Relaxed crystal structures

LaS2 (P21/c), relaxed in r2SCAN:
{"group": "P2_1/c", "cell": {"a": 8.215, "b": 4.149, "c": 8.226, "beta": 90.08}, "sites": [["La", "4e", 0.2232, 0.2082, 0.3695], ["S", "4e", 0.1347, 0.7352, 0.1261], ["S", "4e", 0.4974, 0.65, 0.3954]]}

La2S3 (Pnma), relaxed in r2SCAN:
{"group": "Pnma", "cell": {"a": 7.629, "b": 4.162, "c": 15.918}, "sites": [["La", "4c", 0.7644, 0.25, 0.5441], ["La", "4c", 0.1461, 0.25, 0.2046], ["S", "4c", 0.0116, 0.25, 0.3907], ["S", "4c", 0.8716, 0.25, 0.9329], ["S", "4c", 0.1464, 0.25, 0.7803]]}

La4N2S3 (Pnnm), relaxed in r2SCAN:
{"group": "Pnnm", "cell": {"a": 6.719, "b": 15.667, "c": 4.086}, "sites": [["La", "4g", 0.2198, 0.065, 0], ["La", "4g", 0.7713, 0.1555, 0.5], ["N", "4g", 0.873, 0.0831, 0], ["S", "2c", 0.5, 0, 0.5], ["S", "4g", 0.211, 0.2015, 0.5]]}

La3PS3 (R3c), relaxed in r2SCAN:
{"group": "R3c", "cell": {"a": 12.484, "c": 7.611}, "sites": [["La", "18b", 0.8356, 0.0388, 0.4167], ["P", "6a", 0, 0, 0.1526], ["S", "18b", 0.8837, 0.2632, 0.6162]]}

La3S4 (I-43d), relaxed in r2SCAN:
{"group": "I-43d", "cell": {"a": 8.757}, "sites": [["La", "12a", 0.375, 0, 0.25], ["S", "16c", 0.0746, 0.0746, 0.0746]]}

La3AsS3 (R3c), relaxed in r2SCAN:
{"group": "R3c", "cell": {"a": 12.522, "c": 7.714}, "sites": [["La", "18b", 0.8334, 0.0405, 0.4167], ["As", "6a", 0, 0, 0.1539], ["S", "18b", 0.884, 0.2631, 0.6174]]}

La2TeS2 (Pnma), relaxed in r2SCAN:
{"group": "Pnma", "cell": {"a": 8.084, "b": 4.182, "c": 16.588}, "sites": [["La", "4c", 0.733, 0.25, 0.5425], ["La", "4c", 0.1393, 0.25, 0.2077], ["Te", "4c", 0.0036, 0.25, 0.3914], ["S", "4c", 0.8766, 0.25, 0.9298], ["S", "4c", 0.1501, 0.25, 0.783]]}

LaRhS (P213), relaxed in PBE:
{"group": "P2_13", "cell": {"a": 6.316}, "sites": [["La", "4a", 0.0742, 0.0742, 0.0742], ["Rh", "4a", 0.4201, 0.4201, 0.4201], ["S", "4a", 0.8078, 0.8078, 0.8078]]}

LaInS2 (R-3m), relaxed in PBE:
{"group": "R-3m", "cell": {"a": 4.266, "c": 22.291}, "sites": [["In", "3a", 0, 0, 0], ["La", "3b", 0, 0, 0.5], ["S", "6c", 0, 0, 0.2357]]}

La3SbS3 (Cc), relaxed in r2SCAN:
{"group": "Cc", "cell": {"a": 9.067, "b": 12.998, "c": 7.724, "beta": 125.47}, "sites": [["La", "4a", 0, 0.0676, 0], ["La", "4a", 0.0408, 0.3694, 0.8705], ["La", "4a", 0.3487, 0.1854, 0.7357], ["Sb", "4a", 0.2199, 0.4237, 0.6192], ["S", "4a", 0.1928, 0.2487, 0.2622], ["S", "4a", 0.2932, 0.0033, 0.4729], ["S", "4a", 0.4817, 0.3206, 0.1315]]}
